Relaxed structures from a DFT study of W substituting for Al at the Σ3 (111)[1-10] symmetric tilt grain boundary in CsCl-type IrAl

They can include metastable forms and reference structures, such as a clean host or a free molecule. Learned potentials proposed many of the starting structures, and made any amorphous part.

A periodic cell (Al63Ir64W), relaxed in r2SCAN:
128
Lattice="11.9744 0 0 0 11.9744 0 0 0 11.9744" pbc="T T T"
Ir 5.99 5.991 0
Ir 8.976 5.991 0
Ir 5.99 8.977 0
Ir 8.976 8.977 0
W 1.496 1.496 1.497
Al 4.524 1.497 1.497
Al 7.483 1.497 1.497
Al 10.443 1.496 1.497
Al 1.496 4.523 1.497
Al 4.502 4.504 1.497
Al 7.483 4.493 1.497
Al 10.464 4.504 1.497
Al 1.496 7.484 1.497
Al 4.49 7.484 1.497
Al 7.483 7.484 1.497
Al 10.476 7.484 1.497
Al 1.495 10.445 1.497
Al 4.503 10.463 1.497
Al 7.483 10.475 1.498
Al 10.464 10.464 1.497
Ir 3.005 3.002 3.007
Ir 5.989 2.998 2.998
Ir 8.977 2.998 2.998
Ir 11.961 3.002 3.007
Ir 2.997 5.989 2.998
Ir 5.99 5.991 2.995
Ir 8.977 5.991 2.995
Ir 11.97 5.988 2.998
Ir 2.996 8.979 2.998
Ir 5.99 8.977 2.995
Ir 8.976 8.977 2.995
Ir 11.969 8.979 2.998
Ir 3.005 11.965 3.006
Ir 5.989 11.97 2.998
Ir 8.977 11.97 2.998
Ir 11.962 11.966 3.008
Al 1.496 1.497 4.525
Al 4.503 1.497 4.504
Al 7.483 1.497 4.492
Al 10.463 1.497 4.504
Al 1.496 4.504 4.503
Al 4.502 4.505 4.503
Al 7.483 4.495 4.493
Al 10.463 4.505 4.503
Al 1.496 7.484 4.491
Al 4.492 7.484 4.492
Al 7.483 7.484 4.493
Al 10.474 7.484 4.493
Al 1.496 10.463 4.503
Al 4.503 10.463 4.504
Al 7.483 10.473 4.493
Al 10.464 10.463 4.503
Ir 5.99 -0.001 5.992
Ir 8.976 -0.001 5.992
Ir 2.997 2.998 5.992
Ir 5.99 2.995 5.992
Ir 8.976 2.994 5.992
Ir 11.97 2.998 5.991
Ir 2.994 5.991 5.991
Ir 5.988 5.989 5.99
Ir 8.978 5.989 5.99
Ir 11.973 5.99 5.991
Ir 2.994 8.977 5.991
Ir 5.988 8.979 5.99
Ir 8.978 8.979 5.99
Ir 11.973 8.977 5.991
Ir 2.997 11.97 5.991
Ir 11.969 11.97 5.991
Al 1.496 1.497 7.485
Al 4.491 1.497 7.485
Al 7.483 1.497 7.485
Al 10.475 1.497 7.484
Al 1.496 4.494 7.485
Al 4.492 4.495 7.485
Al 7.483 4.495 7.484
Al 10.473 4.495 7.485
Al 1.496 7.484 7.484
Al 4.492 7.484 7.485
Al 7.483 7.484 7.484
Al 10.474 7.484 7.484
Al 1.496 10.474 7.484
Al 4.493 10.473 7.484
Al 7.483 10.473 7.484
Al 10.473 10.473 7.484
Ir 5.99 -0.001 8.977
Ir 8.976 -0.001 8.977
Ir 2.997 2.998 8.978
Ir 5.99 2.995 8.977
Ir 8.976 2.994 8.977
Ir 11.969 2.998 8.978
Ir 2.994 5.991 8.978
Ir 5.988 5.989 8.979
Ir 8.978 5.989 8.979
Ir 11.973 5.991 8.978
Ir 2.994 8.977 8.977
Ir 5.988 8.979 8.979
Ir 8.978 8.979 8.979
Ir 11.973 8.977 8.978
Ir 2.997 11.97 8.979
Ir 11.969 11.97 8.978
Al 1.495 1.497 10.444
Al 4.503 1.497 10.465
Al 7.483 1.497 10.478
Al 10.463 1.497 10.465
Al 1.496 4.505 10.466
Al 4.503 4.505 10.466
Al 7.483 4.495 10.476
Al 10.463 4.505 10.466
Al 1.496 7.484 10.478
Al 4.492 7.484 10.476
Al 7.483 7.484 10.476
Al 10.474 7.484 10.476
Al 1.495 10.463 10.466
Al 4.503 10.463 10.466
Al 7.483 10.473 10.476
Al 10.464 10.463 10.466
Ir 3.004 3.002 11.961
Ir 5.989 2.998 11.971
Ir 8.977 2.998 11.971
Ir 11.961 3.003 11.963
Ir 2.997 5.988 11.971
Ir 11.97 5.988 11.971
Ir 2.996 8.98 11.971
Ir 11.97 8.979 11.971
Ir 3.005 11.966 11.962
Ir 5.989 11.97 11.971
Ir 8.977 11.97 11.971
Ir 11.961 11.966 11.962

A periodic cell (Al63Ir64W), relaxed in r2SCAN with the first 20 atoms held:
128
Lattice="8.4672 0 0 4.2336 7.3328 0 0 0 28.9184" pbc="T T T"
Al 3.175 0.611 0
Al 7.409 0.611 0
Al 5.292 4.277 0
Al 9.526 4.277 0
Ir 3.175 3.055 1.289
Ir 7.409 3.055 1.289
Ir 5.292 6.722 1.289
Ir 9.526 6.722 1.289
Al 1.058 1.833 1.959
Al 5.292 1.833 1.959
Al 3.175 5.5 1.959
Al 7.409 5.5 1.959
Al 1.058 1.833 26.959
Al 5.292 1.833 26.959
Al 3.175 5.5 26.959
Al 7.409 5.5 26.959
Ir 3.175 3.055 27.63
Ir 7.409 3.055 27.63
Ir 5.292 6.722 27.63
Ir 9.526 6.722 27.63
Ir 3.175 0.611 2.969
Ir 7.409 0.611 2.97
Ir 5.292 4.277 2.969
Ir 9.525 4.277 2.969
Al 3.176 3.056 3.785
Al 7.409 3.056 3.786
Al 5.293 6.722 3.786
Al 9.526 6.722 3.786
Ir 1.059 1.833 4.663
Ir 5.293 1.833 4.662
Ir 3.176 5.5 4.662
Ir 7.409 5.5 4.663
Al 3.177 0.612 5.491
Al 7.41 0.612 5.493
Al 5.293 4.278 5.49
Al 9.527 4.278 5.49
Ir 3.177 3.056 6.379
Ir 7.41 3.056 6.38
Ir 5.293 6.723 6.38
Ir 9.528 6.723 6.38
Al 1.06 1.834 7.231
Al 5.295 1.834 7.231
Al 3.177 5.502 7.231
Al 7.411 5.501 7.23
Ir 3.178 0.611 8.082
Ir 7.411 0.612 8.089
Ir 5.295 4.279 8.082
Ir 9.527 4.279 8.082
Al 3.178 3.057 8.965
Al 7.412 3.056 8.975
Al 5.295 6.724 8.975
Al 9.529 6.724 8.975
Ir 1.063 1.836 9.802
Ir 5.293 1.836 9.802
Ir 3.178 5.499 9.802
Ir 7.412 5.501 9.799
Al 3.179 0.614 10.668
Al 7.412 0.613 10.681
Al 5.295 4.279 10.669
Al 9.53 4.279 10.668
Ir 3.18 3.058 11.513
Ir 7.412 3.07 11.505
Ir 5.306 6.717 11.505
Ir 9.518 6.717 11.505
Al 5.308 1.828 12.495
Al 9.517 1.828 12.493
Al 7.413 5.502 12.526
Al 11.646 5.515 12.495
Ir 7.413 0.613 13.18
Ir 3.179 0.666 13.159
Ir 5.251 4.253 13.16
Ir 9.576 4.253 13.158
W 3.177 3.056 14.46
Al 7.416 3.092 14.459
Al 5.328 6.709 14.46
Al 9.501 6.707 14.459
Ir 7.412 0.614 15.739
Ir 3.179 0.667 15.76
Ir 5.25 4.254 15.759
Ir 9.575 4.253 15.76
Al 5.307 1.829 16.424
Al 9.517 1.829 16.425
Al 7.412 5.502 16.393
Al 11.646 5.516 16.424
Ir 3.18 3.058 17.405
Ir 7.412 3.07 17.413
Ir 5.306 6.718 17.413
Ir 9.518 6.718 17.413
Al 7.412 0.613 18.237
Al 3.178 0.614 18.25
Al 5.295 4.279 18.25
Al 9.53 4.279 18.25
Ir 1.063 1.836 19.116
Ir 5.293 1.836 19.117
Ir 3.178 5.499 19.116
Ir 7.412 5.501 19.119
Al 7.411 3.056 19.944
Al 5.294 6.724 19.944
Al 9.529 6.724 19.944
Al 3.178 3.057 19.954
Ir 3.177 0.611 20.836
Ir 7.411 0.613 20.83
Ir 5.295 4.279 20.836
Ir 9.527 4.279 20.836
Al 1.059 1.834 21.688
Al 5.295 1.834 21.688
Al 3.177 5.502 21.688
Al 7.411 5.501 21.689
Ir 3.177 3.056 22.54
Ir 7.41 3.056 22.539
Ir 5.293 6.723 22.539
Ir 9.527 6.723 22.539
Al 3.176 0.612 23.428
Al 7.41 0.612 23.426
Al 5.293 4.278 23.428
Al 9.527 4.278 23.428
Ir 1.059 1.834 24.256
Ir 5.293 1.833 24.256
Ir 3.176 5.5 24.256
Ir 7.409 5.5 24.256
Al 3.176 3.056 25.134
Al 7.409 3.056 25.133
Al 5.292 6.722 25.133
Al 9.526 6.722 25.133
Ir 3.175 0.611 25.95
Ir 7.409 0.611 25.948
Ir 5.291 4.277 25.95
Ir 9.525 4.277 25.95

A periodic cell (Al63Ir64W), relaxed in r2SCAN with the first 20 atoms held:
128
Lattice="8.4672 0 0 4.2336 7.3328 0 0 0 28.9184" pbc="T T T"
Al 3.175 0.611 0
Al 7.409 0.611 0
Al 5.292 4.277 0
Al 9.526 4.277 0
Ir 3.175 3.055 1.289
Ir 7.409 3.055 1.289
Ir 5.292 6.722 1.289
Ir 9.526 6.722 1.289
Al 1.058 1.833 1.959
Al 5.292 1.833 1.959
Al 3.175 5.5 1.959
Al 7.409 5.5 1.959
Al 1.058 1.833 26.959
Al 5.292 1.833 26.959
Al 3.175 5.5 26.959
Al 7.409 5.5 26.959
Ir 3.175 3.055 27.63
Ir 7.409 3.055 27.63
Ir 5.292 6.722 27.63
Ir 9.526 6.722 27.63
Ir 3.176 0.611 2.967
Ir 7.408 0.611 2.968
Ir 5.291 4.277 2.966
Ir 9.525 4.278 2.967
Al 3.176 3.056 3.78
Al 7.41 3.056 3.78
Al 5.293 6.723 3.78
Al 9.527 6.722 3.783
Ir 1.06 1.834 4.657
Ir 5.293 1.833 4.66
Ir 3.176 5.501 4.66
Ir 7.41 5.501 4.659
Al 3.178 0.612 5.484
Al 7.41 0.612 5.485
Al 5.294 4.279 5.481
Al 9.528 4.28 5.484
Ir 3.177 3.057 6.372
Ir 7.412 3.057 6.372
Ir 5.295 6.724 6.372
Ir 9.528 6.724 6.379
Al 1.061 1.835 7.217
Al 5.295 1.834 7.222
Al 3.177 5.503 7.222
Al 7.414 5.503 7.221
Ir 3.177 0.615 8.079
Ir 7.415 0.615 8.079
Ir 5.296 4.28 8.07
Ir 9.529 4.278 8.079
Al 3.177 3.057 8.951
Al 7.416 3.057 8.951
Al 5.296 6.728 8.951
Al 9.53 6.725 8.976
Ir 1.063 1.837 9.828
Ir 5.296 1.836 9.792
Ir 3.179 5.503 9.792
Ir 7.414 5.503 9.792
Al 5.297 4.281 10.64
Al 3.196 0.606 10.658
Al 7.398 0.606 10.658
Al 9.531 4.3 10.658
Ir 3.208 3.075 11.473
Ir 7.386 3.075 11.473
Ir 5.297 6.694 11.473
Ir 9.532 6.726 11.542
W 1.062 1.837 12.538
Al 5.296 1.843 12.517
Al 3.185 5.5 12.517
Al 7.408 5.501 12.516
Ir 5.297 4.282 13.145
Ir 3.138 0.639 13.162
Ir 7.455 0.639 13.164
Ir 9.53 4.234 13.162
Al 3.198 3.071 14.515
Al 7.394 3.071 14.516
Al 5.298 6.704 14.516
Al 9.527 6.726 14.576
Ir 5.295 4.282 15.748
Ir 3.195 0.607 15.771
Ir 7.394 0.605 15.77
Ir 9.529 4.301 15.771
Al 1.061 1.838 16.428
Al 5.295 1.838 16.436
Al 3.178 5.504 16.435
Al 7.412 5.504 16.436
Ir 3.177 3.059 17.434
Ir 7.413 3.059 17.433
Ir 5.296 6.728 17.433
Ir 9.53 6.727 17.449
Al 5.295 4.282 18.25
Al 3.179 0.616 18.259
Al 7.413 0.616 18.259
Al 9.529 4.282 18.259
Ir 1.062 1.838 19.131
Ir 5.295 1.839 19.132
Ir 3.179 5.503 19.132
Ir 7.411 5.503 19.132
Al 3.179 3.06 19.959
Al 7.412 3.06 19.959
Al 5.295 6.726 19.959
Al 9.529 6.726 19.966
Ir 3.177 0.615 20.846
Ir 7.412 0.615 20.846
Ir 5.295 4.281 20.845
Ir 9.528 4.28 20.846
Al 1.061 1.837 21.698
Al 5.294 1.837 21.698
Al 3.178 5.503 21.698
Al 7.411 5.503 21.698
Ir 3.177 3.058 22.548
Ir 7.411 3.058 22.548
Ir 5.294 6.725 22.548
Ir 9.528 6.725 22.549
Al 3.177 0.613 23.434
Al 7.41 0.614 23.434
Al 5.294 4.28 23.434
Al 9.527 4.28 23.434
Ir 1.059 1.835 24.263
Ir 5.293 1.835 24.263
Ir 3.176 5.501 24.263
Ir 7.41 5.502 24.263
Al 3.176 3.057 25.137
Al 7.41 3.057 25.137
Al 5.293 6.723 25.137
Al 9.526 6.723 25.137
Ir 3.175 0.611 25.954
Ir 7.409 0.612 25.953
Ir 5.292 4.278 25.954
Ir 9.525 4.278 25.954

A slab (Al63Ir64W), relaxed in r2SCAN with the first 20 atoms held:
128
Lattice="8.4672 0 0 4.2336 7.3328 0 0 0 40.12" pbc="T T F"
Al 5.289 1.839 17.598
Al 9.523 1.839 17.598
Al 7.406 5.506 17.598
Al 11.639 5.506 17.598
Ir 3.172 3.061 18.259
Ir 7.406 3.061 18.259
Ir 5.289 6.728 18.259
Ir 9.523 6.728 18.259
Al 3.172 0.617 19.563
Al 7.406 0.617 19.563
Al 5.289 4.283 19.563
Al 9.523 4.283 19.563
Ir 3.172 3.061 20.841
Ir 7.406 3.061 20.841
Ir 5.289 6.728 20.841
Ir 9.523 6.728 20.841
Al 5.289 1.839 21.519
Al 9.523 1.839 21.519
Al 7.406 5.506 21.519
Al 11.639 5.506 21.519
Ir 3.172 0.619 6.493
Ir 7.406 0.619 6.493
Ir 5.289 4.285 6.493
Ir 9.523 4.285 6.493
Al 5.289 1.839 7.069
Al 9.523 1.839 7.068
Al 7.406 5.506 7.068
Al 11.639 5.506 7.068
Ir 3.172 3.061 8.054
Ir 7.406 3.061 8.054
Ir 5.289 6.728 8.054
Ir 9.523 6.728 8.054
Al 3.172 0.617 8.881
Al 7.406 0.617 8.881
Al 5.289 4.283 8.881
Al 9.523 4.283 8.881
Ir 5.289 1.839 9.761
Ir 9.523 1.839 9.761
Ir 7.406 5.505 9.761
Ir 11.639 5.505 9.761
Al 3.172 3.06 10.567
Al 7.406 3.06 10.567
Al 5.289 6.727 10.567
Al 9.523 6.727 10.567
Ir 3.172 0.616 11.479
Ir 7.406 0.616 11.479
Ir 5.289 4.283 11.479
Ir 9.523 4.283 11.479
Al 5.289 1.838 12.321
Al 9.523 1.838 12.321
Al 7.406 5.505 12.321
Al 11.639 5.505 12.321
Ir 3.172 3.06 13.176
Ir 7.406 3.06 13.176
Ir 5.289 6.727 13.176
Ir 9.523 6.727 13.176
Al 3.172 0.616 14.061
Al 7.406 0.616 14.061
Al 5.289 4.283 14.061
Al 9.523 4.283 14.061
Ir 5.289 1.839 14.89
Ir 9.523 1.839 14.891
Ir 7.406 5.505 14.891
Ir 11.639 5.505 14.89
Al 3.172 3.061 15.764
Al 7.406 3.061 15.764
Al 5.289 6.727 15.764
Al 9.523 6.727 15.764
Ir 3.172 0.617 16.582
Ir 7.406 0.617 16.582
Ir 5.289 4.284 16.582
Ir 9.523 4.284 16.582
Ir 3.173 0.617 22.525
Ir 7.406 0.617 22.525
Ir 5.289 4.284 22.524
Ir 9.523 4.284 22.525
Al 3.172 3.06 23.337
Al 7.406 3.06 23.337
Al 5.289 6.727 23.337
Al 9.523 6.727 23.339
Ir 5.289 1.837 24.22
Ir 9.523 1.838 24.221
Ir 7.407 5.505 24.22
Ir 11.639 5.505 24.22
Al 3.173 0.615 25.047
Al 7.406 0.615 25.047
Al 5.289 4.282 25.044
Al 9.523 4.282 25.047
Ir 3.171 3.058 25.932
Ir 7.407 3.058 25.932
Ir 5.289 6.727 25.932
Ir 9.523 6.725 25.938
Al 5.289 1.836 26.788
Al 9.523 1.837 26.795
Al 7.406 5.503 26.788
Al 11.639 5.503 26.788
Ir 3.167 0.617 27.645
Ir 7.411 0.617 27.645
Ir 5.289 4.28 27.635
Ir 9.523 4.275 27.645
Al 3.167 3.055 28.504
Al 7.411 3.055 28.504
Al 5.289 6.73 28.504
Al 9.523 6.724 28.522
Ir 5.289 1.837 29.355
Ir 9.523 1.835 29.427
Ir 7.404 5.501 29.356
Ir 11.642 5.501 29.356
Al 3.186 0.605 30.246
Al 7.392 0.605 30.246
Al 5.289 4.279 30.228
Al 9.523 4.296 30.246
Ir 3.183 3.064 31.03
Ir 7.395 3.064 31.03
Ir 5.289 6.71 31.03
Ir 9.523 6.723 31.069
Al 5.289 1.835 32.147
Al 7.405 5.501 32.148
Al 11.64 5.501 32.148
W 9.523 1.836 32.244
Ir 3.179 0.607 32.744
Ir 7.399 0.608 32.743
Ir 5.289 4.279 32.725
Ir 9.523 4.29 32.745
Al 3.237 3.095 33.619
Al 7.341 3.095 33.619
Al 5.289 6.649 33.619
Al 9.523 6.728 33.666

A slab (Al63Ir64W), relaxed in r2SCAN with the first 20 atoms held:
128
Lattice="8.4672 0 0 4.2336 7.3328 0 0 0 40.12" pbc="T T F"
Al 5.289 1.839 17.598
Al 9.523 1.839 17.598
Al 7.406 5.506 17.598
Al 11.639 5.506 17.598
Ir 3.172 3.061 18.259
Ir 7.406 3.061 18.259
Ir 5.289 6.728 18.259
Ir 9.523 6.728 18.259
Al 3.172 0.617 19.563
Al 7.406 0.617 19.563
Al 5.289 4.283 19.563
Al 9.523 4.283 19.563
Ir 3.172 3.061 20.841
Ir 7.406 3.061 20.841
Ir 5.289 6.728 20.841
Ir 9.523 6.728 20.841
Al 5.289 1.839 21.519
Al 9.523 1.839 21.519
Al 7.406 5.506 21.519
Al 11.639 5.506 21.519
Ir 3.105 0.655 6.463
Ir 7.473 0.656 6.463
Ir 9.522 4.205 6.463
Ir 5.289 4.284 6.53
Al 5.289 1.823 7.038
W 9.522 1.838 7.001
Al 7.42 5.513 7.036
Al 11.625 5.513 7.036
Ir 3.205 3.08 8.038
Ir 7.373 3.08 8.038
Ir 5.289 6.689 8.038
Ir 9.522 6.727 8.022
Al 3.19 0.606 8.875
Al 7.388 0.605 8.875
Al 5.289 4.282 8.922
Al 9.522 4.303 8.875
Ir 9.522 1.838 9.724
Ir 5.289 1.844 9.759
Ir 3.178 5.501 9.759
Ir 7.399 5.501 9.759
Al 3.171 3.059 10.57
Al 7.407 3.059 10.57
Al 5.289 6.728 10.57
Al 9.522 6.726 10.553
Ir 3.169 0.618 11.471
Ir 7.409 0.618 11.471
Ir 5.289 4.282 11.493
Ir 9.522 4.279 11.471
Al 5.289 1.838 12.32
Al 9.522 1.838 12.325
Al 7.406 5.505 12.319
Al 11.639 5.505 12.319
Ir 3.17 3.059 13.176
Ir 7.408 3.059 13.176
Ir 5.289 6.73 13.176
Ir 9.523 6.727 13.167
Al 3.172 0.617 14.06
Al 7.406 0.617 14.06
Al 5.289 4.283 14.065
Al 9.523 4.283 14.059
Ir 5.289 1.838 14.888
Ir 9.523 1.839 14.893
Ir 7.407 5.506 14.888
Ir 11.638 5.506 14.888
Al 3.172 3.061 15.764
Al 7.406 3.061 15.764
Al 5.289 6.728 15.764
Al 9.523 6.727 15.762
Ir 3.173 0.617 16.581
Ir 7.405 0.617 16.581
Ir 5.289 4.284 16.581
Ir 9.523 4.285 16.581
Ir 3.172 0.617 22.521
Ir 7.406 0.617 22.521
Ir 5.289 4.283 22.521
Ir 9.523 4.283 22.521
Al 3.172 3.06 23.339
Al 7.406 3.06 23.339
Al 5.289 6.726 23.339
Al 9.523 6.726 23.339
Ir 5.289 1.838 24.214
Ir 9.523 1.838 24.214
Ir 7.406 5.504 24.214
Ir 11.64 5.504 24.214
Al 3.172 0.615 25.048
Al 7.406 0.615 25.048
Al 5.289 4.281 25.048
Al 9.523 4.281 25.048
Ir 3.172 3.058 25.925
Ir 7.406 3.058 25.925
Ir 5.289 6.725 25.925
Ir 9.523 6.725 25.925
Al 5.289 1.835 26.792
Al 9.523 1.835 26.792
Al 7.406 5.502 26.792
Al 11.639 5.502 26.792
Ir 3.172 0.613 27.633
Ir 7.406 0.613 27.632
Ir 5.289 4.279 27.632
Ir 9.523 4.279 27.632
Al 3.172 3.057 28.51
Al 7.406 3.057 28.51
Al 5.289 6.723 28.51
Al 9.523 6.723 28.51
Ir 5.289 1.833 29.347
Ir 9.523 1.833 29.347
Ir 7.406 5.5 29.347
Ir 11.64 5.5 29.347
Al 3.172 0.612 30.261
Al 7.406 0.612 30.261
Al 5.289 4.278 30.261
Al 9.523 4.278 30.261
Ir 3.172 3.055 31.018
Ir 7.406 3.055 31.018
Ir 5.289 6.722 31.018
Ir 9.523 6.722 31.018
Al 5.289 1.835 32.159
Al 9.523 1.835 32.159
Al 7.406 5.501 32.159
Al 11.64 5.501 32.159
Ir 3.172 0.613 32.749
Ir 7.406 0.613 32.749
Ir 5.289 4.28 32.749
Ir 9.523 4.28 32.749
Al 3.172 3.054 33.624
Al 7.406 3.054 33.624
Al 5.289 6.721 33.624
Al 9.523 6.721 33.624

A slab (Al63Ir64W), relaxed in r2SCAN with the first 20 atoms held:
128
Lattice="8.4672 0 0 4.2336 7.3328 0 0 0 40.12" pbc="T T F"
Al 5.289 1.839 17.598
Al 9.523 1.839 17.598
Al 7.406 5.506 17.598
Al 11.639 5.506 17.598
Ir 3.172 3.061 18.259
Ir 7.406 3.061 18.259
Ir 5.289 6.728 18.259
Ir 9.523 6.728 18.259
Al 3.172 0.617 19.563
Al 7.406 0.617 19.563
Al 5.289 4.283 19.563
Al 9.523 4.283 19.563
Ir 3.172 3.061 20.841
Ir 7.406 3.061 20.841
Ir 5.289 6.728 20.841
Ir 9.523 6.728 20.841
Al 5.289 1.839 21.519
Al 9.523 1.839 21.519
Al 7.406 5.506 21.519
Al 11.639 5.506 21.519
Ir 3.173 0.618 6.386
Ir 7.407 0.604 6.494
Ir 5.277 4.29 6.495
Ir 9.536 4.291 6.495
Al 11.64 5.506 6.903
Al 5.318 1.855 6.968
Al 9.495 1.855 6.968
Al 7.407 5.473 6.967
Ir 3.173 3.097 8.028
Ir 5.258 6.71 8.028
Ir 9.555 6.71 8.028
Ir 7.407 3.061 8.072
W 3.173 0.617 8.694
Al 7.406 0.625 8.879
Al 5.297 4.279 8.879
Al 9.517 4.279 8.879
Ir 1.061 1.836 9.739
Ir 5.284 1.836 9.739
Ir 7.407 5.511 9.739
Ir 11.64 5.505 9.75
Al 3.173 3.073 10.571
Al 7.406 3.061 10.585
Al 5.28 6.722 10.571
Al 9.533 6.722 10.571
Ir 3.173 0.617 11.463
Ir 7.406 0.624 11.47
Ir 5.296 4.28 11.47
Ir 9.517 4.28 11.47
Al 5.288 1.838 12.322
Al 9.524 1.838 12.322
Al 7.406 5.507 12.321
Al 11.64 5.505 12.315
Ir 3.173 3.061 13.169
Ir 7.406 3.062 13.177
Ir 5.29 6.728 13.169
Ir 9.523 6.728 13.169
Al 3.172 0.618 14.06
Al 7.406 0.617 14.06
Al 5.289 4.284 14.06
Al 9.523 4.284 14.06
Ir 5.289 1.839 14.887
Ir 9.523 1.839 14.887
Ir 7.406 5.507 14.887
Ir 11.64 5.506 14.883
Al 3.172 3.062 15.765
Al 7.406 3.062 15.767
Al 5.289 6.728 15.765
Al 9.523 6.728 15.765
Ir 3.172 0.618 16.578
Ir 7.406 0.617 16.577
Ir 5.288 4.285 16.578
Ir 9.524 4.285 16.577
Ir 3.172 0.617 22.522
Ir 7.406 0.617 22.521
Ir 5.289 4.284 22.521
Ir 9.523 4.284 22.521
Al 3.172 3.061 23.339
Al 7.406 3.061 23.339
Al 5.289 6.727 23.339
Al 9.523 6.727 23.339
Ir 5.289 1.839 24.214
Ir 9.523 1.839 24.214
Ir 7.406 5.506 24.214
Ir 11.639 5.506 24.214
Al 3.172 0.616 25.049
Al 7.406 0.616 25.048
Al 5.289 4.283 25.048
Al 9.523 4.283 25.048
Ir 3.172 3.061 25.925
Ir 7.406 3.061 25.925
Ir 5.289 6.727 25.926
Ir 9.523 6.727 25.926
Al 5.289 1.838 26.793
Al 9.523 1.838 26.793
Al 7.406 5.504 26.793
Al 11.639 5.504 26.793
Ir 3.172 0.615 27.633
Ir 7.406 0.615 27.633
Ir 5.289 4.282 27.633
Ir 9.523 4.282 27.633
Al 3.172 3.059 28.511
Al 7.406 3.059 28.511
Al 5.289 6.726 28.511
Al 9.523 6.726 28.511
Ir 5.289 1.836 29.349
Ir 9.522 1.837 29.349
Ir 7.406 5.503 29.349
Ir 11.639 5.503 29.349
Al 3.172 0.615 30.262
Al 7.405 0.615 30.262
Al 5.289 4.282 30.262
Al 9.522 4.282 30.262
Ir 3.172 3.059 31.02
Ir 7.405 3.059 31.02
Ir 5.289 6.725 31.02
Ir 9.522 6.725 31.02
Al 5.288 1.839 32.16
Al 9.522 1.839 32.16
Al 7.405 5.505 32.16
Al 11.639 5.505 32.16
Ir 3.171 0.617 32.751
Ir 7.405 0.617 32.751
Ir 5.288 4.284 32.751
Ir 9.522 4.283 32.751
Al 3.172 3.058 33.626
Al 7.405 3.058 33.626
Al 5.289 6.724 33.626
Al 9.522 6.725 33.626

A slab (Al63Ir64W), relaxed in r2SCAN with the first 20 atoms held:
128
Lattice="8.4672 0 0 4.2336 7.3328 0 0 0 40.12" pbc="T T F"
Al 5.289 1.839 17.598
Al 9.523 1.839 17.598
Al 7.406 5.506 17.598
Al 11.639 5.506 17.598
Ir 3.172 3.061 18.259
Ir 7.406 3.061 18.259
Ir 5.289 6.728 18.259
Ir 9.523 6.728 18.259
Al 3.172 0.617 19.563
Al 7.406 0.617 19.563
Al 5.289 4.283 19.563
Al 9.523 4.283 19.563
Ir 3.172 3.061 20.841
Ir 7.406 3.061 20.841
Ir 5.289 6.728 20.841
Ir 9.523 6.728 20.841
Al 5.289 1.839 21.519
Al 9.523 1.839 21.519
Al 7.406 5.506 21.519
Al 11.639 5.506 21.519
Ir 3.172 0.62 6.494
Ir 7.406 0.62 6.495
Ir 5.289 4.286 6.495
Ir 9.522 4.286 6.495
Al 5.289 1.841 7.07
Al 9.522 1.841 7.07
Al 7.405 5.507 7.07
Al 11.639 5.507 7.07
Ir 3.172 3.063 8.055
Ir 7.405 3.063 8.055
Ir 5.289 6.729 8.055
Ir 9.522 6.729 8.055
Al 3.172 0.618 8.882
Al 7.405 0.618 8.882
Al 5.289 4.284 8.883
Al 9.522 4.284 8.883
Ir 5.289 1.84 9.762
Ir 9.522 1.84 9.762
Ir 7.406 5.507 9.762
Ir 11.639 5.507 9.762
Al 3.172 3.062 10.568
Al 7.406 3.062 10.568
Al 5.289 6.728 10.568
Al 9.522 6.728 10.568
Ir 3.172 0.618 11.48
Ir 7.406 0.618 11.48
Ir 5.289 4.284 11.48
Ir 9.522 4.284 11.48
Al 5.289 1.839 12.322
Al 9.522 1.839 12.322
Al 7.406 5.506 12.322
Al 11.639 5.506 12.322
Ir 3.172 3.061 13.177
Ir 7.406 3.061 13.177
Ir 5.289 6.728 13.176
Ir 9.522 6.728 13.176
Al 3.172 0.617 14.061
Al 7.406 0.617 14.061
Al 5.289 4.283 14.062
Al 9.523 4.283 14.062
Ir 5.289 1.839 14.891
Ir 9.523 1.839 14.891
Ir 7.406 5.506 14.891
Ir 11.639 5.506 14.891
Al 3.172 3.061 15.764
Al 7.406 3.061 15.764
Al 5.289 6.728 15.764
Al 9.523 6.728 15.764
Ir 3.172 0.618 16.582
Ir 7.406 0.618 16.582
Ir 5.289 4.284 16.582
Ir 9.523 4.284 16.582
Ir 3.172 0.617 22.524
Ir 7.406 0.618 22.524
Ir 5.29 4.284 22.524
Ir 9.522 4.284 22.524
Al 3.172 3.061 23.335
Al 7.406 3.06 23.338
Al 5.289 6.728 23.338
Al 9.524 6.728 23.338
Ir 5.29 1.839 24.218
Ir 9.522 1.839 24.218
Ir 7.406 5.506 24.22
Ir 11.64 5.507 24.218
Al 3.173 0.616 25.044
Al 7.406 0.617 25.049
Al 5.29 4.283 25.044
Al 9.523 4.283 25.044
Ir 3.173 3.061 25.926
Ir 7.406 3.057 25.935
Ir 5.286 6.729 25.935
Ir 9.526 6.729 25.935
Al 5.29 1.838 26.787
Al 9.523 1.838 26.787
Al 7.406 5.505 26.785
Al 11.64 5.505 26.787
Ir 3.173 0.616 27.637
Ir 5.289 4.282 27.638
Ir 9.523 4.282 27.638
Ir 7.406 0.616 27.663
Al 3.173 3.06 28.485
Al 7.406 3.059 28.51
Al 5.289 6.726 28.51
Al 9.524 6.726 28.51
Ir 7.406 5.503 29.349
Ir 1.071 1.846 29.366
Ir 5.275 1.846 29.366
Ir 3.173 5.488 29.367
Al 3.173 0.6 30.241
Al 5.302 4.288 30.241
Al 9.511 4.288 30.241
Al 7.406 0.614 30.279
Ir 7.406 3.084 31.038
Ir 5.312 6.712 31.039
Ir 9.501 6.712 31.039
Ir 3.173 3.058 31.09
Al 5.343 1.806 32.119
Al 9.47 1.806 32.119
Al 11.64 5.563 32.122
Al 7.406 5.501 32.188
Ir 7.406 0.614 32.792
Ir 3.173 0.682 32.785
Ir 5.23 4.246 32.786
Ir 9.582 4.246 32.786
Al 7.406 3.048 33.608
W 3.173 3.055 33.597
Al 5.28 6.73 33.609
Al 9.533 6.73 33.609
